Relaxed crystal structures

YCr2Si2 (I4/mmm), relaxed in r2SCAN+rVV10:
{"group": "I4/mmm", "cell": {"a": 3.967, "c": 10.68}, "sites": [["Y", "2a", 0, 0, 0], ["Cr", "4d", 0, 0.5, 0.25], ["Si", "4e", 0, 0, 0.3885]]}

KCrTe (P4/nmm), relaxed in r2SCAN+rVV10:
{"group": "P4/nmm", "origin": 2, "cell": {"a": 4.656, "c": 7.97}, "sites": [["Cr", "2a", 0.75, 0.25, 0], ["Te", "2c", 0.25, 0.25, 0.202], ["K", "2c", 0.25, 0.25, 0.658]]}

K2CrTe2 (C2/m), relaxed in r2SCAN+rVV10:
{"group": "C2/m", "cell": {"a": 15.868, "b": 6.836, "c": 7.264, "beta": 115.71}, "sites": [["K", "4i", 0.1367, 0, 0.4583], ["K", "4i", 0.3518, 0, 0.1819], ["Cr", "4g", 0, 0.2652, 0], ["Te", "4i", 0.1076, 0, 0.916], ["Te", "4i", 0.383, 0, 0.6947]]}

K3CrTe2 (Ibam), relaxed in r2SCAN+rVV10:
{"group": "Ibam", "cell": {"a": 7.795, "b": 15.997, "c": 6.807}, "sites": [["Cr", "4a", 0, 0, 0.25], ["K", "4b", 0.5, 0, 0.25], ["Te", "8j", 0.2024, 0.1085, 0], ["K", "8j", 0.2879, 0.3234, 0]]}

Mn3CrTe4 (P63/mmc), relaxed in r2SCAN+rVV10:
{"group": "P6_3/mmc", "cell": {"a": 8.185, "c": 6.553}, "sites": [["Cr", "2a", 0, 0, 0], ["Mn", "6g", 0.5, 0, 0], ["Te", "2d", "1/3", "2/3", 0.75], ["Te", "6h", 0.1655, 0.331, 0.25]]}

MnSiTe2 (Pmn21), relaxed in r2SCAN+rVV10:
{"group": "Pmn2_1", "cell": {"a": 4.148, "b": 12.482, "c": 4.249}, "sites": [["Mn", "2a", 0, 0.0025, 0.5], ["Te", "2a", 0, 0.1359, 0.0001], ["Te", "2a", 0, 0.6167, -0.0181], ["Si", "2a", 0, 0.4055, 0.0517]]}
